Relaxed structures: CdIn2Se4

One point defect at a time was put into CdIn2Se4: Cd vacancy; In-on-Cd antisite; In vacancy (site 2 of 2). The perfect cell has 28 atoms. Its lattice was held, and the atoms relaxed.

CdIn2Se4 (I-42m), relaxed in r2SCAN:
{"group": "I-42m", "cell": {"a": 5.832, "c": 24.07}, "sites": [["Cd", "4e", 0, 0, 0.1255], ["In", "4c", 0, 0.5, 0], ["In", "4d", 0, 0.5, 0.25], ["Se", "8i", 0.2257, 0.2257, 0.3161], ["Se", "8i", 0.2282, 0.2282, 0.5662]]}

CdIn2Se4 (I-42m), relaxed in PBEsol:
{"group": "I-42m", "cell": {"a": 5.772, "c": 23.589}, "sites": [["Cd", "4e", 0, 0, 0.126], ["In", "4c", 0, 0.5, 0], ["In", "4d", 0, 0.5, 0.25], ["Se", "8i", 0.2195, 0.2195, 0.318], ["Se", "8i", 0.2235, 0.2235, 0.5681]]}

CdIn2Se4 (I-42m), relaxed in r2SCAN+rVV10:
{"group": "I-42m", "cell": {"a": 5.792, "c": 23.748}, "sites": [["Cd", "4e", 0, 0, 0.3741], ["In", "4c", 0, 0.5, 0], ["In", "4d", 0, 0.5, 0.25], ["Se", "8i", 0.2219, 0.2219, 0.8171], ["Se", "8i", 0.2256, 0.2256, 0.0671]]}

A neutral Cd vacancy in CdIn2Se4 (I-42m), 28-atom cell, relaxed in r2SCAN (doubtful: the cell, or its vacuum, may be too small for this result):
{"group": "Amm2", "cell": {"a": 8.247, "b": 8.247, "c": 24.07}, "sites": [["Cd", "2a", 0, 0, 0.1247], ["Cd", "2a", 0, 0, 0.8822], ["Cd", "2b", 0.5, 0, 0.6201], ["In", "8f", 0.2374, 0.2356, 0.7481], ["In", "8f", 0.2513, 0.2389, 0.4998], ["Se", "4c", 0.2178, 0, 0.6777], ["Se", "4c", 0.2511, 0, 0.4328], ["Se", "4c", 0.2722, 0, 0.9376], ["Se", "4c", 0.2772, 0, 0.1899], ["Se", "4d", 0, 0.2288, 0.5677], ["Se", "4d", 0, 0.2304, 0.3181], ["Se", "4e", 0.5, 0.1451, 0.8121], ["Se", "4e", 0.5, 0.2228, 0.0676]]}

A neutral Cd vacancy in CdIn2Se4 (I-42m), 28-atom cell, relaxed in PBEsol (doubtful: the cell, or its vacuum, may be too small for this result):
{"group": "Amm2", "cell": {"a": 8.162, "b": 8.162, "c": 23.589}, "sites": [["Cd", "2a", 0, 0, 0.1257], ["Cd", "2a", 0, 0, 0.8805], ["Cd", "2b", 0.5, 0, 0.6215], ["In", "8f", 0.2381, 0.2366, 0.7486], ["In", "8f", 0.2514, 0.2388, 0.4995], ["Se", "4c", 0.2125, 0, 0.6765], ["Se", "4c", 0.2506, 0, 0.4301], ["Se", "4c", 0.2758, 0, 0.9355], ["Se", "4c", 0.2825, 0, 0.1877], ["Se", "4d", 0, 0.2224, 0.3204], ["Se", "4d", 0, 0.2243, 0.5692], ["Se", "4e", 0.5, 0.1467, 0.8145], ["Se", "4e", 0.5, 0.2195, 0.0691]]}

A neutral Cd vacancy in CdIn2Se4 (I-42m), 28-atom cell, relaxed in r2SCAN+rVV10 (doubtful: the cell, or its vacuum, may be too small for this result):
{"group": "Amm2", "cell": {"a": 8.191, "b": 8.191, "c": 23.748}, "sites": [["Cd", "2a", 0, 0, 0.1248], ["Cd", "2a", 0, 0, 0.8815], ["Cd", "2b", 0.5, 0, 0.6212], ["In", "8f", 0.2382, 0.2367, 0.7489], ["In", "8f", 0.252, 0.238, 0.4991], ["Se", "4c", 0.2155, 0, 0.6778], ["Se", "4c", 0.2523, 0, 0.4302], ["Se", "4c", 0.2745, 0, 0.9365], ["Se", "4c", 0.28, 0, 0.189], ["Se", "4d", 0, 0.2255, 0.3196], ["Se", "4d", 0, 0.2261, 0.5678], ["Se", "4e", 0.5, 0.1465, 0.8141], ["Se", "4e", 0.5, 0.2214, 0.0682]]}

A neutral In-on-Cd antisite in CdIn2Se4 (I-42m), 28-atom cell, relaxed in r2SCAN:
{"group": "Amm2", "cell": {"a": 8.247, "b": 8.247, "c": 24.07}, "sites": [["Cd", "2a", 0, 0, 0.1255], ["Cd", "2a", 0, 0, 0.8744], ["Cd", "2b", 0.5, 0, 0.6255], ["In", "2b", 0.5, 0, 0.3746], ["In", "8f", 0.2459, 0.2494, 0.2493], ["In", "8f", 0.2501, 0.2456, 0.0007], ["Se", "4c", 0.2254, 0, 0.6835], ["Se", "4c", 0.2307, 0, 0.4336], ["Se", "4c", 0.2731, 0, 0.9329], ["Se", "4c", 0.275, 0, 0.1834], ["Se", "4d", 0, 0.2246, 0.317], ["Se", "4d", 0, 0.227, 0.5664], ["Se", "4e", 0.5, 0.2277, 0.0668], ["Se", "4e", 0.5, 0.2286, 0.8165]]}

A neutral In-on-Cd antisite in CdIn2Se4 (I-42m), 28-atom cell, relaxed in PBEsol:
{"group": "Amm2", "cell": {"a": 8.162, "b": 8.162, "c": 23.589}, "sites": [["Cd", "2a", 0, 0, 0.1259], ["Cd", "2a", 0, 0, 0.8739], ["Cd", "2b", 0.5, 0, 0.626], ["In", "2b", 0.5, 0, 0.3742], ["In", "8f", 0.2457, 0.2494, 0.2492], ["In", "8f", 0.2501, 0.2454, 0.0009], ["Se", "4c", 0.2189, 0, 0.6813], ["Se", "4c", 0.2252, 0, 0.432], ["Se", "4c", 0.2776, 0, 0.9309], ["Se", "4c", 0.2811, 0, 0.1814], ["Se", "4d", 0, 0.2182, 0.3188], ["Se", "4d", 0, 0.2221, 0.5685], ["Se", "4e", 0.5, 0.2215, 0.8181], ["Se", "4e", 0.5, 0.2228, 0.0689]]}

A neutral In-on-Cd antisite in CdIn2Se4 (I-42m), 28-atom cell, relaxed in r2SCAN+rVV10:
{"group": "Amm2", "cell": {"a": 8.191, "b": 8.191, "c": 23.748}, "sites": [["Cd", "2a", 0, 0, 0.1258], ["Cd", "2a", 0, 0, 0.874], ["Cd", "2b", 0.5, 0, 0.6259], ["In", "2b", 0.5, 0, 0.3743], ["In", "8f", 0.2458, 0.2494, 0.2493], ["In", "8f", 0.2501, 0.2455, 0.0008], ["Se", "4c", 0.2216, 0, 0.6824], ["Se", "4c", 0.228, 0, 0.4326], ["Se", "4c", 0.2757, 0, 0.9319], ["Se", "4c", 0.2788, 0, 0.1824], ["Se", "4d", 0, 0.2209, 0.3179], ["Se", "4d", 0, 0.2242, 0.5674], ["Se", "4e", 0.5, 0.2246, 0.8174], ["Se", "4e", 0.5, 0.2251, 0.0678]]}

A neutral In vacancy (site 2 of 2) in CdIn2Se4 (I-42m), 28-atom cell, spin-polarized, relaxed in r2SCAN:
27
Lattice="-5.8318 5.8318 0 -5.8318 -5.8318 0 -2.9159 -2.9159 12.0349" pbc="T T T"
In -8.744 -0.088 0.017
In -5.815 2.851 0.086
Se -7.51 -4.335 1.46
Se -4.408 -1.655 1.535
Se -7.45 1.514 1.64
Se -10.129 -1.553 1.672
Cd -5.876 -5.697 3.081
Cd -5.789 0.061 3.14
Se -4.557 -3.823 4.319
Se -3.979 1.587 4.376
Se -7.367 4.184 4.386
Se -7.486 -0.51 5.402
In -11.463 -2.895 5.903
In -8.61 -5.896 6.045
In -5.976 -2.683 6.097
Se -6.868 0.962 7.203
Se -10.398 -1.258 7.524
Se -7.182 -4.406 7.652
Se -4.284 -1.436 7.685
Cd -8.675 2.511 8.841
Cd -8.95 -2.866 8.968
Se -10.41 -4.576 10.391
Se -13.033 -1.565 10.351
Se -7.247 -1.409 10.441
Se -10.329 1.143 10.433
In -8.806 -5.988 11.901
In -5.895 -3.055 11.951

A neutral In vacancy (site 2 of 2) in CdIn2Se4 (I-42m), 28-atom cell, spin-polarized, relaxed in PBEsol:
27
Lattice="-5.7717 5.7717 0 -5.7717 -5.7717 0 -2.8859 -2.8859 11.7944" pbc="T T T"
In -5.75 2.815 0.076
Se -7.477 -4.286 1.478
Se -4.381 -1.687 1.582
Se -7.409 1.531 1.639
Se -9.994 -1.562 1.67
Cd -5.806 -5.65 3.019
Cd -5.761 0.069 3.108
Se -4.449 -3.779 4.19
Se -3.929 1.612 4.25
Se -7.325 4.113 4.26
Se -7.445 -0.485 5.31
In -11.344 -2.837 5.807
In -8.536 -5.825 5.916
In -5.906 -2.649 5.949
Se -6.755 0.939 7.13
Se -10.274 -1.184 7.397
Se -7.061 -4.391 7.521
Se -4.27 -1.391 7.575
Cd -8.569 2.479 8.637
Cd -8.838 -2.837 8.769
Se -10.33 -4.552 10.12
Se -12.877 -1.513 10.085
Se -7.131 -1.391 10.2
Se -10.243 1.096 10.173
In -8.739 -5.95 11.659
In -5.847 -3.067 11.73
In -11.539 -2.967 11.793

A neutral In vacancy (site 2 of 2) in CdIn2Se4 (I-42m), 28-atom cell, spin-polarized, relaxed in r2SCAN+rVV10:
27
Lattice="-5.7919 5.7919 0 -5.7919 -5.7919 0 -2.8959 -2.8959 11.8738" pbc="T T T"
In -8.681 -0.071 0.013
In -5.766 2.84 0.097
Se -7.464 -4.281 1.457
Se -4.37 -1.672 1.536
Se -7.41 1.524 1.645
Se -10.032 -1.547 1.679
Cd -5.836 -5.659 3.043
Cd -5.746 0.048 3.101
Se -3.94 1.606 4.3
Se -7.373 4.142 4.296
Se -4.441 -3.909 4.359
Se -7.448 -0.529 5.31
In -11.406 -2.857 5.809
In -8.568 -5.848 5.976
In -5.921 -2.674 6.021
Se -6.808 0.935 7.116
Se -10.354 -1.185 7.401
Se -7.129 -4.383 7.582
Se -4.27 -1.413 7.626
Cd -8.607 2.454 8.68
Cd -8.901 -2.801 8.823
Se -10.355 -4.534 10.212
Se -12.937 -1.552 10.168
Se -7.178 -1.378 10.284
Se -10.269 1.121 10.282
In -8.747 -5.945 11.711
In -5.857 -3.036 11.798
